Relaxed structures from a DFT study of HCOO adsorbed on Ir(211)

They can include metastable forms and reference structures, such as a clean host or a free molecule. Learned potentials proposed many of the starting structures, and made any amorphous part.

A slab (CHIr72O2), relaxed in rev-vdW-DF2 with the first 36 atoms held:
76
Lattice="10.5678 0 0 -2.1136 10.3543 0 0 0 25" pbc="T T F"
Ir 9.511 0.863 6
Ir 7.397 2.589 6
Ir 5.284 4.314 6
Ir 3.17 6.04 6
Ir 1.057 7.766 6
Ir -1.057 9.492 6
Ir 3.523 0 6.788
Ir 1.409 1.726 6.788
Ir -0.705 3.451 6.788
Ir 7.75 5.177 6.788
Ir 5.636 6.903 6.788
Ir 3.523 8.629 6.788
Ir 5.988 0.863 7.575
Ir 3.875 2.589 7.575
Ir 1.761 4.314 7.575
Ir -0.352 6.04 7.575
Ir 8.102 7.766 7.575
Ir 5.988 9.492 7.575
Ir 0 0 8.363
Ir 8.454 1.726 8.363
Ir 6.341 3.451 8.363
Ir 4.227 5.177 8.363
Ir 2.114 6.903 8.363
Ir 0 8.629 8.363
Ir 2.466 0.863 9.151
Ir 0.352 2.589 9.151
Ir 8.806 4.314 9.151
Ir 6.693 6.04 9.151
Ir 4.579 7.766 9.151
Ir 2.466 9.492 9.151
Ir 7.045 0 9.938
Ir 4.932 1.726 9.938
Ir 2.818 3.451 9.938
Ir 0.705 5.177 9.938
Ir -1.409 6.903 9.938
Ir 7.045 8.629 9.938
Ir 9.493 0.841 10.718
Ir 7.378 2.569 10.719
Ir 5.27 4.296 10.717
Ir 3.156 6.023 10.718
Ir 1.042 7.748 10.717
Ir -1.072 9.468 10.719
Ir 1.388 1.699 11.455
Ir 9.841 3.425 11.455
Ir 7.73 5.156 11.453
Ir 5.616 6.88 11.455
Ir 3.504 8.604 11.455
Ir 1.392 10.331 11.453
Ir 6.014 0.855 12.284
Ir 3.889 2.592 12.254
Ir 1.769 4.324 12.251
Ir -0.351 6.055 12.254
Ir 8.09 7.79 12.285
Ir 5.99 9.493 12.294
Ir 0.004 0.007 13.134
Ir 8.461 1.732 13.133
Ir 6.345 3.457 13.149
Ir 0.005 8.634 13.149
Ir 4.229 5.181 13.152
Ir 2.117 6.906 13.152
Ir 2.45 0.854 13.773
Ir 0.348 2.584 13.773
Ir 8.801 4.297 13.773
Ir 6.689 6.022 13.771
Ir 4.561 7.743 13.771
Ir 2.449 9.484 13.771
Ir 4.849 1.671 14.497
Ir 2.761 3.381 14.498
Ir 0.647 5.107 14.498
Ir 9.122 6.81 14.496
Ir 7.018 8.555 14.543
Ir 4.865 10.313 14.543
O 7.364 0.031 16.57
O 7.014 8.948 16.57
C 6.183 9.729 17.125
H 6.285 9.853 18.216

A slab (CHIr72O2), relaxed in rev-vdW-DF2 with the first 36 atoms held:
76
Lattice="10.5678 0 0 -2.1136 10.3543 0 0 0 25" pbc="T T F"
Ir 9.511 0.863 6
Ir 7.397 2.589 6
Ir 5.284 4.314 6
Ir 3.17 6.04 6
Ir 1.057 7.766 6
Ir -1.057 9.492 6
Ir 3.523 0 6.788
Ir 1.409 1.726 6.788
Ir -0.705 3.451 6.788
Ir 7.75 5.177 6.788
Ir 5.636 6.903 6.788
Ir 3.523 8.629 6.788
Ir 5.988 0.863 7.575
Ir 3.875 2.589 7.575
Ir 1.761 4.314 7.575
Ir -0.352 6.04 7.575
Ir 8.102 7.766 7.575
Ir 5.988 9.492 7.575
Ir 0 0 8.363
Ir 8.454 1.726 8.363
Ir 6.341 3.451 8.363
Ir 4.227 5.177 8.363
Ir 2.114 6.903 8.363
Ir 0 8.629 8.363
Ir 2.466 0.863 9.151
Ir 0.352 2.589 9.151
Ir 8.806 4.314 9.151
Ir 6.693 6.04 9.151
Ir 4.579 7.766 9.151
Ir 2.466 9.492 9.151
Ir 7.045 0 9.938
Ir 4.932 1.726 9.938
Ir 2.818 3.451 9.938
Ir 0.705 5.177 9.938
Ir -1.409 6.903 9.938
Ir 7.045 8.629 9.938
Ir 9.497 0.846 10.712
Ir 7.384 2.568 10.72
Ir 5.265 4.296 10.719
Ir 3.156 6.024 10.716
Ir 1.044 7.75 10.719
Ir -1.07 9.476 10.715
Ir 1.394 1.705 11.446
Ir 5.618 6.878 11.448
Ir 9.842 3.426 11.45
Ir 7.725 5.147 11.456
Ir 3.487 8.612 11.489
Ir 1.397 10.318 11.482
Ir 8.113 7.767 12.25
Ir 5.988 9.499 12.245
Ir 5.985 0.867 12.278
Ir 3.897 2.582 12.281
Ir 1.773 4.317 12.253
Ir -0.349 6.046 12.253
Ir 0.001 0.003 13.146
Ir 8.452 1.734 13.143
Ir 6.336 3.445 13.14
Ir 2.112 6.893 13.13
Ir -0.014 8.624 13.122
Ir 4.234 5.174 13.151
Ir 2.422 0.873 13.76
Ir 0.332 2.573 13.772
Ir 8.799 4.301 13.774
Ir 6.682 6.028 13.774
Ir 4.584 7.733 13.771
Ir 2.468 9.474 13.848
Ir 4.875 1.681 14.542
Ir 2.734 3.407 14.499
Ir 0.647 5.102 14.498
Ir 9.098 6.824 14.501
Ir 6.999 8.553 14.495
Ir 4.966 10.265 14.489
O 2.084 9.217 15.935
O 4.694 1.018 16.511
C 2.24 10.169 16.753
H 2.059 9.929 17.816
